Relaxed point defects in GeS2 (P21/c)

Each is one defect in a periodic cell, named by the atoms that it adds and removes. Nearby atoms may have rearranged, and its site needn't be the most stable one. Unless it was free, the lattice is the bulk crystal's, which may come from another functional.

Sb in place of one Ge atom (Ge31S64Sb, charge +1), relaxed in r2SCAN+rVV10:
96
Lattice="6.5523 0 11.4484 6.886 0 -11.4385 0 16.1224 0" pbc="T T T"
S 7.355 5.347 -10.288
S 7.989 10.913 -9.014
Ge 5.681 4.952 -8.865
Ge 5.791 10.528 -8.92
Ge 8.014 13.02 -8.298
Ge 7.893 2.457 -8.243
S 5.697 2.852 -8.14
S 9.055 4.117 -7.281
S 8.317 0.577 -7.117
S 5.626 6.302 -7.1
S 4.989 9.887 -6.928
S 6.337 13.4 -6.872
S 3.941 2.669 -4.599
S 10.66 2.718 -4.588
S 7.263 2.794 -4.561
S 8.578 6.118 -4.47
S 7.894 9.878 -4.393
S 5.272 15.551 -4.322
S 4.667 11.959 -4.191
S 4.499 8.474 -3.485
Ge 2.299 8.1 -3.367
Sb 9.103 8.122 -3.307
Ge 2.228 2.428 -3.189
Ge 8.96 2.405 -3.188
S 7.936 13.324 -3.243
Ge 5.709 13.679 -3.202
Ge 5.555 3.065 -3.138
Ge 11.362 10.591 -2.552
Ge 7.907 11.229 -2.579
Ge 7.752 5.472 -2.452
Ge 4.556 10.49 -2.538
S 5.562 5.173 -2.389
Ge 4.428 0.023 -2.325
Ge 11.182 0.045 -2.333
S 2.231 0.397 -2.265
S 8.968 0.363 -2.312
S 2.235 3.928 -1.556
S 8.953 3.867 -1.509
S 5.539 1.726 -1.372
S 12.221 1.777 -1.359
S 1.513 7.472 -1.368
S 8.17 7.359 -1.253
S 9.561 10.585 -1.221
S 6.28 10.727 -1.152
S 4.879 14.266 -1.213
S 11.659 14.298 -1.217
S 2.865 10.79 -1.126
S 7.194 5.326 1.135
S 3.871 5.389 1.12
S 10.601 5.354 1.131
S 1.805 1.83 1.2
S 8.534 1.819 1.206
S 11.93 8.643 1.4
S 5.196 8.652 1.397
S 1.171 14.365 1.375
S 7.885 14.361 1.387
S 4.486 12.189 1.561
S 11.179 12.178 1.563
S 4.459 15.723 2.264
S 11.177 15.715 2.274
Ge 2.257 16.086 2.328
Ge 8.975 16.078 2.341
S 7.827 10.912 2.442
Ge 2.169 5.628 2.539
Ge 8.893 5.62 2.533
Ge 5.63 10.531 2.529
Ge 5.504 4.957 2.559
Ge 7.724 2.458 3.194
Ge 7.851 13.019 3.157
Ge 4.473 13.696 3.188
Ge 11.183 13.685 3.193
S 5.524 2.851 3.264
S 8.896 7.657 3.437
Ge 4.386 8.02 3.389
Ge 11.098 8.02 3.388
S 2.185 7.65 3.488
S 8.857 4.128 4.168
S 8.144 0.582 4.329
S 5.495 6.306 4.326
S 4.825 9.888 4.521
S 2.761 13.431 4.589
S 6.172 13.406 4.578
S 9.483 13.428 4.608
S 7.081 2.729 6.877
S 8.407 6.242 6.942
S 5.155 15.592 7.112
S 7.713 9.806 7.152
S 4.439 12.05 7.251
S 4.556 8.527 7.934
S 7.792 13.295 8.132
Ge 5.601 13.719 8.225
Ge 5.408 3.111 8.304
Ge 7.635 5.594 8.945
Ge 7.783 11.205 8.885
S 5.436 5.208 9.049
S 6.105 10.875 10.334

Sb in place of one Ge atom (Ge31S64Sb, charge -1), loosely relaxed in r2SCAN+rVV10:
96
Lattice="6.5523 0 11.4484 6.886 0 -11.4385 0 16.1224 0" pbc="T T T"
S 7.345 5.35 -10.363
Ge 5.649 4.937 -8.97
S 8.012 10.92 -8.984
Ge 5.817 10.509 -8.876
Ge 7.886 2.487 -8.257
S 5.679 2.817 -8.321
Ge 8.044 13.017 -8.245
S 9.048 4.157 -7.326
S 5.615 6.237 -7.162
S 8.269 0.629 -7.079
S 5.021 9.825 -6.896
S 6.348 13.389 -6.848
S 7.089 3.378 -4.929
S 3.774 2.687 -4.758
S 8.604 6.253 -4.57
S 10.582 2.427 -4.504
S 5.344 15.522 -4.449
S 7.989 9.81 -4.287
S 4.598 12.007 -4.153
Ge 5.46 3.334 -3.493
Ge 2.33 8.058 -3.381
Ge 9.059 8.052 -3.359
S 11.266 8.449 -3.392
S 4.536 8.462 -3.398
Sb 8.483 1.827 -3.25
Ge 2.148 2.422 -3.27
S 7.953 13.271 -3.295
Ge 5.761 13.69 -3.229
Ge 7.736 5.495 -2.641
Ge 4.512 0.128 -2.492
S 5.489 5.334 -2.52
Ge 4.565 10.51 -2.518
Ge 11.281 10.479 -2.476
Ge 7.959 11.172 -2.54
S 2.304 0.397 -2.333
Ge 11.375 16.068 -1.92
S 5.642 1.896 -1.718
S 8.75 3.76 -1.68
S 2.195 3.917 -1.63
S 8.225 7.346 -1.416
S 1.439 7.43 -1.425
S 9.332 0.206 -1.293
S 12.566 1.763 -1.298
S 4.991 14.438 -1.266
S 9.571 10.748 -1.07
S 2.853 10.78 -1.126
S 6.263 10.818 -1.127
S 12.122 14.163 -0.998
S 10.566 5.363 1.04
S 7.153 5.339 1.102
S 3.875 5.38 1.078
S 1.889 1.821 1.23
S 8.528 1.87 1.211
S 11.971 8.646 1.406
S 5.21 8.684 1.388
S 7.926 14.347 1.404
S 1.247 14.379 1.446
S 11.189 12.147 1.616
S 4.503 12.246 1.586
S 11.2 15.71 2.289
Ge 8.993 16.112 2.307
S 4.499 15.752 2.414
Ge 2.299 16.109 2.414
Ge 5.495 4.966 2.546
Ge 2.157 5.637 2.467
Ge 8.871 5.627 2.465
Ge 5.621 10.554 2.539
S 7.82 10.932 2.482
Ge 7.712 2.485 3.203
Ge 7.851 13.042 3.198
Ge 11.192 13.684 3.216
S 5.509 2.879 3.306
Ge 4.488 13.696 3.264
S 2.157 7.675 3.377
S 8.903 7.668 3.377
Ge 4.359 8.042 3.362
Ge 11.111 7.99 3.371
S 8.852 4.177 4.133
S 8.156 0.591 4.307
S 5.444 6.325 4.309
S 4.783 9.903 4.514
S 6.186 13.394 4.646
S 9.497 13.436 4.636
S 2.776 13.41 4.662
S 6.979 2.696 6.832
S 8.42 6.216 6.909
S 7.827 9.781 7.095
S 4.394 12.012 7.371
S 4.988 15.527 7.359
S 7.803 13.202 8.001
Ge 5.311 2.983 8.317
Ge 5.628 13.638 8.323
Ge 7.787 11.149 8.843
S 5.352 5.148 8.934
Ge 7.547 5.552 8.875
S 6.142 10.744 10.303

Sb in place of one Ge atom (Ge31S64Sb, atomic moments summing to 0.7 μB), loosely relaxed in r2SCAN+rVV10:
96
Lattice="6.5523 0 11.4484 6.886 0 -11.4385 0 16.1224 0" pbc="T T T"
S 7.341 5.341 -10.283
S 7.975 10.911 -9.035
Ge 5.662 4.946 -8.866
Ge 5.775 10.52 -8.946
Ge 8.003 13.014 -8.309
Ge 7.884 2.461 -8.224
S 5.684 2.842 -8.145
S 8.997 4.135 -7.238
S 8.314 0.572 -7.111
S 5.617 6.305 -7.106
S 4.961 9.888 -6.956
S 6.324 13.387 -6.885
S 3.917 2.662 -4.586
S 7.23 2.66 -4.56
S 10.646 2.719 -4.581
S 7.822 9.926 -4.494
S 8.57 6.15 -4.383
S 5.199 15.541 -4.327
S 4.604 11.977 -4.173
Ge 2.358 8.127 -3.371
S 4.569 8.45 -3.414
S 7.909 13.37 -3.279
Ge 8.943 2.395 -3.181
Ge 2.208 2.453 -3.175
Sb 9.124 8.2 -3.166
Ge 5.688 13.678 -3.205
Ge 5.555 3.048 -3.137
Ge 11.457 10.524 -2.685
Ge 7.935 11.234 -2.718
Ge 4.617 10.493 -2.522
S 5.544 5.139 -2.403
Ge 7.741 5.512 -2.406
Ge 4.39 0.02 -2.322
Ge 11.213 0.053 -2.337
S 9.002 0.349 -2.298
S 2.195 0.426 -2.239
S 2.197 3.964 -1.554
S 8.889 3.824 -1.499
S 5.512 1.708 -1.366
S 12.241 1.797 -1.363
S 1.502 7.512 -1.391
S 9.628 10.627 -1.356
S 6.353 10.802 -1.181
S 4.852 14.267 -1.212
S 11.696 14.308 -1.223
S 8.056 7.261 -1.083
S 2.916 10.776 -1.109
S 10.575 5.336 1.136
S 1.812 1.843 1.219
S 8.489 1.825 1.245
S 3.865 5.33 1.179
S 7.142 5.256 1.207
S 5.212 8.618 1.409
S 11.914 8.634 1.379
S 1.157 14.373 1.37
S 7.886 14.366 1.374
S 4.488 12.178 1.545
S 11.181 12.18 1.528
S 4.45 15.711 2.257
S 11.165 15.713 2.271
Ge 2.25 16.086 2.331
S 7.83 10.902 2.411
Ge 8.963 16.077 2.354
Ge 8.871 5.592 2.549
Ge 5.632 10.514 2.513
Ge 2.146 5.624 2.56
Ge 5.478 4.913 2.651
Ge 7.843 13.006 3.129
Ge 4.465 13.679 3.175
Ge 11.178 13.673 3.17
Ge 7.708 2.444 3.252
S 5.507 2.818 3.392
S 8.88 7.642 3.429
Ge 4.381 8.018 3.407
Ge 11.082 8.013 3.37
S 2.177 7.659 3.475
S 8.87 4.111 4.199
S 8.154 0.555 4.359
S 5.453 6.303 4.386
S 4.838 9.898 4.514
S 2.753 13.413 4.577
S 6.175 13.405 4.555
S 9.477 13.403 4.581
S 7.07 2.76 6.879
S 8.429 6.275 6.935
S 7.908 9.891 7.109
S 5.205 15.607 7.117
S 4.514 12.091 7.201
S 4.71 8.531 7.795
S 7.856 13.334 8.147
Ge 5.655 13.722 8.225
Ge 5.391 3.138 8.304
Ge 7.617 5.635 8.923
Ge 7.864 11.234 8.882
S 5.414 5.25 9.008
S 6.141 10.899 10.267

V in place of one Ge atom (Ge31S64V, charge +1), relaxed in r2SCAN+rVV10:
96
Lattice="6.5523 0 11.4484 6.886 0 -11.4385 0 16.1224 0" pbc="T T T"
S 7.345 5.335 -10.304
S 7.994 10.917 -9.011
Ge 5.679 4.954 -8.867
Ge 5.798 10.525 -8.908
Ge 8.012 13.024 -8.292
Ge 7.892 2.461 -8.234
S 5.694 2.852 -8.143
S 9.036 4.14 -7.277
S 8.322 0.583 -7.109
S 5.631 6.296 -7.093
S 5.002 9.887 -6.91
S 6.333 13.399 -6.868
S 3.971 2.704 -4.626
S 7.292 2.748 -4.61
S 10.7 2.711 -4.615
S 8.681 6.323 -4.509
S 7.899 9.704 -4.262
S 5.328 15.549 -4.321
S 4.568 11.998 -4.152
Ge 2.321 8.099 -3.407
S 11.185 8.443 -3.444
S 4.526 8.477 -3.439
V 9.021 8.066 -3.325
S 7.919 13.224 -3.298
Ge 2.276 2.435 -3.196
Ge 8.989 2.433 -3.23
Ge 5.608 3.105 -3.196
Ge 5.714 13.665 -3.193
S 5.626 5.265 -2.541
Ge 7.806 5.598 -2.481
Ge 4.517 10.505 -2.516
Ge 11.249 10.506 -2.509
Ge 7.89 11.158 -2.514
Ge 11.171 0.032 -2.325
Ge 4.501 0.058 -2.331
S 2.299 0.407 -2.27
S 8.967 0.43 -2.266
S 2.284 3.947 -1.574
S 9.016 3.977 -1.596
S 12.265 1.748 -1.377
S 5.579 1.809 -1.399
S 1.499 7.483 -1.416
S 8.263 7.487 -1.348
S 4.953 14.318 -1.193
S 11.585 14.277 -1.199
S 6.226 10.747 -1.112
S 9.534 10.696 -1.097
S 2.816 10.772 -1.112
S 3.878 5.366 1.123
S 10.587 5.358 1.141
S 1.817 1.841 1.212
S 8.526 1.832 1.202
S 7.18 5.335 1.163
S 5.208 8.645 1.409
S 11.928 8.638 1.418
S 1.168 14.373 1.382
S 7.883 14.36 1.388
S 4.481 12.184 1.57
S 11.196 12.178 1.569
S 4.461 15.722 2.273
S 11.178 15.717 2.262
Ge 2.259 16.089 2.335
Ge 8.976 16.083 2.329
Ge 2.163 5.626 2.517
Ge 5.625 10.526 2.544
S 7.822 10.913 2.454
Ge 5.499 4.947 2.583
Ge 8.883 5.623 2.551
Ge 7.725 2.458 3.199
Ge 7.845 13.023 3.162
Ge 4.47 13.693 3.196
Ge 11.185 13.69 3.192
S 5.525 2.843 3.294
S 2.171 7.657 3.44
Ge 4.376 8.016 3.392
Ge 11.1 8.023 3.408
S 8.897 7.66 3.461
S 8.863 4.122 4.176
S 8.155 0.578 4.323
S 5.458 6.298 4.35
S 4.811 9.878 4.532
S 2.758 13.432 4.597
S 6.167 13.4 4.588
S 9.482 13.434 4.604
S 7.122 2.704 6.869
S 8.45 6.231 6.912
S 7.799 9.829 7.094
S 5.09 15.523 7.117
S 4.367 11.962 7.278
S 7.706 13.263 8.167
Ge 5.511 13.648 8.249
Ge 5.448 3.087 8.289
Ge 7.664 5.591 8.911
Ge 7.743 11.156 8.872
S 5.469 5.188 9.02
S 6.069 10.726 10.301

V in place of one Ge atom (Ge31S64V, charge -1, atomic moments summing to 1.8 μB), loosely relaxed in r2SCAN+rVV10:
96
Lattice="6.5523 0 11.4484 6.886 0 -11.4385 0 16.1224 0" pbc="T T T"
S 7.325 5.313 -10.291
S 7.965 10.919 -9.045
Ge 5.643 4.94 -8.868
Ge 5.767 10.514 -8.948
Ge 7.992 13.015 -8.302
Ge 7.874 2.477 -8.199
S 5.666 2.833 -8.151
S 8.941 4.174 -7.204
S 8.298 0.581 -7.089
S 5.625 6.304 -7.11
S 4.965 9.883 -6.954
S 6.305 13.383 -6.888
S 7.252 2.62 -4.57
S 3.958 2.71 -4.589
S 10.673 2.656 -4.614
S 8.732 6.387 -4.386
S 7.785 9.682 -4.353
S 5.253 15.542 -4.322
S 4.59 11.996 -4.13
Ge 2.368 8.129 -3.356
S 4.576 8.457 -3.358
S 7.932 13.319 -3.274
Ge 8.969 2.425 -3.188
Ge 2.246 2.467 -3.196
Ge 5.729 13.677 -3.183
Ge 5.611 3.135 -3.148
V 9.133 8.328 -3.051
Ge 11.422 10.399 -2.714
Ge 7.901 11.143 -2.744
Ge 7.9 5.669 -2.516
Ge 4.605 10.508 -2.476
S 5.66 5.213 -2.447
Ge 11.213 0.042 -2.333
Ge 4.446 0.061 -2.332
S 2.243 0.437 -2.264
S 9.015 0.378 -2.272
S 8.953 3.888 -1.56
S 2.183 3.965 -1.565
S 5.535 1.771 -1.38
S 12.295 1.777 -1.4
S 1.463 7.504 -1.4
S 9.566 10.394 -1.416
S 8.249 7.355 -1.156
S 4.902 14.318 -1.198
S 11.676 14.298 -1.204
S 2.885 10.78 -1.081
S 6.323 10.868 -1.143
S 10.569 5.35 1.124
S 8.49 1.831 1.227
S 1.822 1.856 1.248
S 3.846 5.293 1.173
S 7.12 5.289 1.185
S 5.217 8.618 1.416
S 11.912 8.628 1.379
S 1.158 14.386 1.386
S 7.866 14.366 1.383
S 11.161 12.168 1.524
S 4.489 12.187 1.563
S 4.445 15.713 2.305
S 11.158 15.706 2.253
Ge 8.957 16.082 2.339
S 7.817 10.906 2.435
Ge 2.246 16.097 2.359
Ge 8.852 5.607 2.521
Ge 5.619 10.508 2.532
Ge 5.475 4.92 2.639
Ge 2.13 5.615 2.552
Ge 7.829 13.011 3.145
Ge 7.712 2.453 3.238
Ge 4.453 13.672 3.206
Ge 11.163 13.667 3.161
S 5.512 2.823 3.382
S 8.878 7.648 3.425
S 2.148 7.67 3.411
Ge 4.353 8.011 3.401
Ge 11.082 8.007 3.372
S 8.864 4.128 4.176
S 8.161 0.564 4.347
S 5.413 6.293 4.385
S 4.807 9.883 4.524
S 2.735 13.4 4.597
S 6.166 13.393 4.582
S 9.471 13.41 4.586
S 7.104 2.743 6.852
S 8.472 6.279 6.932
S 7.902 9.88 7.121
S 5.17 15.552 7.119
S 4.443 12.05 7.235
S 4.487 8.424 7.813
S 7.803 13.302 8.161
Ge 5.6 13.667 8.243
Ge 5.41 3.119 8.262
S 5.409 5.241 8.929
Ge 7.607 5.633 8.897
Ge 7.828 11.204 8.905
S 6.097 10.854 10.26

V in place of one Ge atom (Ge31S64V, atomic moments summing to 0.9 μB), loosely relaxed in r2SCAN+rVV10:
96
Lattice="6.5523 0 11.4484 6.886 0 -11.4385 0 16.1224 0" pbc="T T T"
S 7.333 5.316 -10.303
S 7.972 10.921 -9.04
Ge 5.663 4.939 -8.868
Ge 5.776 10.516 -8.931
Ge 7.995 13.023 -8.309
Ge 7.888 2.471 -8.215
S 5.684 2.836 -8.145
S 8.988 4.166 -7.242
S 8.321 0.581 -7.104
S 5.634 6.294 -7.103
S 4.986 9.88 -6.932
S 6.312 13.392 -6.89
S 3.961 2.69 -4.61
S 7.277 2.686 -4.603
S 10.684 2.685 -4.606
S 8.798 6.458 -4.336
S 7.793 9.689 -4.315
S 5.295 15.556 -4.321
S 4.582 12.011 -4.142
S 11.35 8.408 -3.5
Ge 2.335 8.12 -3.367
S 4.541 8.478 -3.394
S 7.939 13.283 -3.298
Ge 2.262 2.446 -3.19
Ge 8.97 2.423 -3.207
Ge 5.612 3.124 -3.188
Ge 5.73 13.683 -3.189
V 9.111 8.283 -3.106
Ge 11.382 10.439 -2.655
Ge 7.88 11.158 -2.674
S 5.646 5.247 -2.541
Ge 7.857 5.636 -2.471
Ge 4.56 10.519 -2.496
Ge 11.178 0.029 -2.334
Ge 4.485 0.068 -2.326
S 8.978 0.391 -2.28
S 2.282 0.422 -2.249
S 8.962 3.905 -1.565
S 2.24 3.955 -1.569
S 12.268 1.745 -1.378
S 5.568 1.804 -1.397
S 1.475 7.49 -1.395
S 9.536 10.419 -1.349
S 8.236 7.414 -1.22
S 4.95 14.327 -1.192
S 11.615 14.272 -1.217
S 2.854 10.787 -1.09
S 6.28 10.844 -1.138
S 3.869 5.321 1.148
S 10.573 5.346 1.141
S 8.496 1.831 1.222
S 1.822 1.856 1.229
S 7.151 5.299 1.191
S 5.219 8.629 1.406
S 11.916 8.627 1.398
S 1.158 14.384 1.373
S 7.87 14.361 1.382
S 11.156 12.158 1.541
S 4.483 12.18 1.562
S 11.161 15.705 2.248
S 4.453 15.715 2.272
Ge 2.253 16.095 2.336
Ge 8.96 16.08 2.334
S 7.818 10.906 2.444
Ge 2.146 5.62 2.524
Ge 5.621 10.513 2.534
Ge 5.484 4.927 2.623
Ge 8.868 5.605 2.553
Ge 7.833 13.015 3.15
Ge 7.714 2.45 3.231
Ge 4.458 13.683 3.191
Ge 11.165 13.672 3.166
S 5.514 2.83 3.36
S 2.154 7.668 3.401
Ge 4.358 8.011 3.385
Ge 11.093 8.009 3.392
S 8.89 7.646 3.454
S 8.867 4.114 4.19
S 8.156 0.562 4.339
S 5.427 6.299 4.371
S 4.799 9.878 4.52
S 2.74 13.421 4.585
S 6.161 13.401 4.577
S 9.473 13.421 4.592
S 7.108 2.707 6.872
S 8.45 6.264 6.93
S 7.84 9.864 7.126
S 5.122 15.542 7.11
S 4.422 12.005 7.229
S 7.759 13.299 8.158
Ge 5.557 13.662 8.232
Ge 5.427 3.089 8.289
Ge 7.634 5.609 8.912
Ge 7.791 11.203 8.899
S 5.439 5.199 8.992
S 6.074 10.841 10.284

B in place of one Ge atom (BGe31S64, charge -1), loosely relaxed in r2SCAN+rVV10:
96
Lattice="6.5523 0 11.4484 6.886 0 -11.4385 0 16.1224 0" pbc="T T T"
S 7.358 5.325 -10.297
S 7.987 10.911 -8.998
Ge 5.675 4.938 -8.882
Ge 5.786 10.524 -8.926
Ge 8.006 13.018 -8.284
Ge 7.905 2.461 -8.201
S 5.705 2.85 -8.123
S 9.043 4.135 -7.247
S 8.326 0.573 -7.089
S 5.631 6.3 -7.12
S 4.972 9.881 -6.94
S 6.332 13.398 -6.857
S 4.043 2.677 -4.591
S 8.681 6.24 -4.574
S 7.53 2.649 -4.406
S 10.495 2.684 -4.426
S 7.947 9.797 -4.299
S 5.29 15.547 -4.307
S 4.58 11.992 -4.158
S 11.27 8.496 -3.474
Ge 2.31 8.116 -3.375
Ge 9.073 8.068 -3.387
S 4.517 8.464 -3.432
Ge 2.269 2.476 -3.235
B 9.018 2.466 -3.187
Ge 5.741 3.043 -3.155
S 7.901 13.283 -3.231
Ge 5.699 13.672 -3.177
Ge 7.951 5.464 -2.584
S 5.731 5.163 -2.477
Ge 4.54 10.499 -2.524
Ge 11.261 10.508 -2.527
Ge 7.92 11.163 -2.547
Ge 11.087 0.14 -2.365
S 8.971 0.7 -2.386
Ge 4.438 0.058 -2.323
S 2.238 0.434 -2.32
S 9.013 3.722 -1.745
S 2.259 3.964 -1.586
S 12.363 1.722 -1.399
S 8.33 7.359 -1.409
S 1.489 7.489 -1.391
S 5.511 1.75 -1.343
S 4.847 14.288 -1.203
S 11.481 14.359 -1.224
S 9.559 10.748 -1.108
S 2.834 10.785 -1.119
S 6.24 10.764 -1.127
S 7.193 5.301 1.117
S 10.598 5.325 1.107
S 3.876 5.353 1.12
S 1.809 1.836 1.23
S 8.525 1.829 1.204
S 5.213 8.641 1.396
S 11.93 8.643 1.389
S 1.158 14.366 1.388
S 7.888 14.358 1.385
S 4.486 12.188 1.566
S 11.212 12.201 1.559
S 4.448 15.711 2.276
S 11.171 15.722 2.293
Ge 2.244 16.086 2.35
Ge 8.966 16.088 2.335
S 7.824 10.913 2.442
Ge 2.172 5.604 2.536
Ge 8.889 5.597 2.509
Ge 5.626 10.519 2.528
Ge 5.52 4.943 2.554
Ge 7.725 2.457 3.202
Ge 7.841 13.019 3.157
Ge 4.466 13.685 3.201
Ge 11.184 13.689 3.202
S 5.527 2.849 3.296
S 8.895 7.64 3.411
S 2.185 7.651 3.427
Ge 4.386 8.01 3.384
Ge 11.095 8.01 3.373
S 8.869 4.126 4.165
S 8.14 0.575 4.329
S 5.483 6.295 4.322
S 4.824 9.879 4.519
S 2.755 13.418 4.603
S 6.17 13.402 4.586
S 9.477 13.413 4.606
S 7.074 2.795 6.869
S 8.405 6.265 6.93
S 7.795 9.857 7.126
S 5.082 15.569 7.102
S 4.392 12.014 7.292
S 7.689 13.316 8.221
Ge 5.344 3.106 8.305
Ge 5.477 13.722 8.269
Ge 7.61 5.601 8.926
Ge 7.737 11.202 8.897
S 5.422 5.22 9.042
S 6.07 10.775 10.315

B in place of one Ge atom (BGe31S64, charge +1), loosely relaxed in r2SCAN+rVV10:
96
Lattice="6.5523 0 11.4484 6.886 0 -11.4385 0 16.1224 0" pbc="T T T"
S 7.345 5.326 -10.26
S 7.985 10.903 -9.006
Ge 5.787 10.511 -8.911
Ge 5.66 4.943 -8.845
Ge 8.006 13.001 -8.271
Ge 7.885 2.451 -8.21
S 5.69 2.842 -8.111
S 9.045 4.109 -7.244
S 8.308 0.568 -7.089
S 5.61 6.292 -7.081
S 4.98 9.884 -6.917
S 6.334 13.383 -6.841
S 3.949 2.764 -4.556
S 7.343 2.86 -4.466
S 8.554 6.258 -4.508
S 10.39 2.462 -4.409
S 7.942 9.833 -4.305
S 5.274 15.55 -4.299
S 4.522 11.981 -4.122
S 4.528 8.44 -3.456
S 11.245 8.496 -3.488
Ge 2.325 8.092 -3.406
Ge 9.041 8.111 -3.372
S 9.496 0.914 -3.339
B 8.763 2.827 -3.301
S 7.863 13.296 -3.253
Ge 2.209 2.445 -3.196
Ge 5.658 13.657 -3.17
Ge 5.588 3.139 -3.077
Ge 7.796 5.598 -2.503
Ge 4.547 10.461 -2.506
Ge 11.261 10.504 -2.531
Ge 7.911 11.184 -2.54
Ge 4.451 0.052 -2.31
Ge 11.561 0.097 -2.35
S 2.243 0.423 -2.274
S 5.597 5.232 -2.334
S 8.912 3.776 -1.762
S 2.047 3.927 -1.556
S 8.303 7.444 -1.358
S 1.449 7.478 -1.425
S 5.549 1.75 -1.345
S 12.26 1.877 -1.254
S 4.854 14.3 -1.179
S 11.537 14.35 -1.223
S 2.85 10.642 -1.066
S 6.246 10.761 -1.119
S 9.568 10.789 -1.117
S 7.193 5.312 1.127
S 10.586 5.33 1.139
S 3.85 5.352 1.122
S 1.804 1.823 1.232
S 8.554 1.802 1.21
S 5.201 8.632 1.408
S 11.917 8.627 1.414
S 1.166 14.356 1.404
S 7.878 14.36 1.408
S 4.488 12.178 1.567
S 11.198 12.187 1.577
S 4.454 15.71 2.303
S 11.182 15.711 2.307
S 7.831 10.9 2.44
Ge 2.253 16.073 2.357
Ge 8.98 16.065 2.363
Ge 5.505 4.944 2.543
Ge 8.874 5.614 2.539
Ge 5.631 10.512 2.535
Ge 2.169 5.614 2.56
Ge 7.716 2.448 3.189
Ge 7.85 12.999 3.167
Ge 4.469 13.669 3.203
Ge 11.188 13.674 3.219
S 5.518 2.835 3.257
Ge 4.385 8.011 3.401
Ge 11.088 8.014 3.405
S 2.183 7.642 3.48
S 8.884 7.646 3.452
S 8.845 4.11 4.17
S 8.135 0.581 4.34
S 5.481 6.278 4.322
S 4.838 9.876 4.532
S 2.761 13.404 4.61
S 6.171 13.378 4.591
S 9.475 13.421 4.62
S 6.973 2.659 6.887
S 8.417 6.229 6.901
S 7.79 9.826 7.128
S 5.573 15.567 7.177
S 4.424 12.035 7.283
S 7.81 13.229 8.312
Ge 5.63 13.603 8.287
Ge 5.398 3.161 8.377
S 5.316 5.289 8.874
Ge 7.568 5.629 8.873
Ge 7.78 11.097 8.948
S 6.052 10.789 10.326

B in place of one Ge atom (BGe31S64, charge +3), loosely relaxed in r2SCAN+rVV10:
96
Lattice="6.5523 0 11.4484 6.886 0 -11.4385 0 16.1224 0" pbc="T T T"
S 7.37 5.309 -10.295
S 8.04 10.922 -8.958
Ge 5.693 4.935 -8.872
Ge 5.848 10.519 -8.869
Ge 8.054 13.04 -8.275
Ge 7.919 2.461 -8.224
S 5.717 2.843 -8.108
S 9.049 4.145 -7.253
S 8.371 0.58 -7.107
S 5.645 6.275 -7.091
S 5.066 9.868 -6.87
S 6.371 13.466 -6.872
S 3.949 2.586 -4.662
S 7.309 2.732 -4.64
S 10.71 2.707 -4.541
S 8.577 6.465 -4.514
S 5.291 15.507 -4.364
S 8.076 9.619 -4.2
S 4.577 11.939 -4.193
S 10.245 7.365 -3.746
S 7.918 13.165 -3.467
Ge 2.259 8.098 -3.352
S 4.469 8.443 -3.448
Ge 5.59 3.032 -3.251
B 8.57 8.071 -3.289
Ge 5.724 13.62 -3.258
Ge 2.299 2.389 -3.171
Ge 8.954 2.431 -3.204
S 5.538 5.187 -2.632
Ge 7.902 11.14 -2.568
Ge 7.693 5.583 -2.456
Ge 4.521 10.471 -2.53
Ge 11.097 16.109 -2.486
Ge 4.524 -0.002 -2.345
S 8.918 0.354 -2.329
S 2.324 0.379 -2.205
Ge 11.214 11.876 -1.907
S 2.393 3.927 -1.569
S 8.948 3.975 -1.576
S 7.899 7.605 -1.597
S 12.243 1.554 -1.371
S 5.627 1.746 -1.445
S 11.859 14.178 -1.41
S 1.506 7.454 -1.338
S 5.031 14.26 -1.23
S 2.819 10.826 -1.136
S 6.238 10.773 -1.141
S 9.487 10.931 -0.98
S 3.9 5.383 1.148
S 10.601 5.358 1.146
S 8.451 1.828 1.211
S 1.827 1.852 1.213
S 7.198 5.359 1.186
S 5.186 8.675 1.416
S 11.949 8.653 1.436
S 7.885 14.34 1.423
S 1.248 14.361 1.376
S 4.55 12.222 1.571
S 11.203 12.166 1.63
S 11.17 15.726 2.181
S 4.508 15.747 2.282
Ge 2.299 16.106 2.327
Ge 8.965 16.09 2.334
Ge 2.175 5.625 2.532
S 7.853 10.895 2.522
Ge 5.521 4.986 2.609
Ge 8.908 5.636 2.566
Ge 5.648 10.537 2.562
Ge 7.73 2.47 3.236
Ge 7.891 13.011 3.209
Ge 4.499 13.719 3.211
Ge 11.218 13.739 3.198
S 5.541 2.899 3.403
Ge 11.129 8.023 3.427
Ge 4.341 8.059 3.398
S 2.144 7.659 3.461
S 8.927 7.658 3.51
S 8.899 4.127 4.194
S 8.192 0.586 4.345
S 5.453 6.358 4.366
S 4.771 9.927 4.538
S 2.802 13.43 4.617
S 6.19 13.402 4.615
S 9.528 13.481 4.627
S 7.126 2.695 6.923
S 5.107 15.672 6.935
S 8.34 6.233 6.962
S 7.679 9.796 7.162
S 4.491 12.024 7.345
Ge 5.803 13.789 7.846
S 7.942 13.296 7.961
Ge 5.471 3.013 8.371
Ge 7.748 11.232 8.852
Ge 7.686 5.555 8.992
S 5.51 5.056 9.252
S 6.148 11 10.414
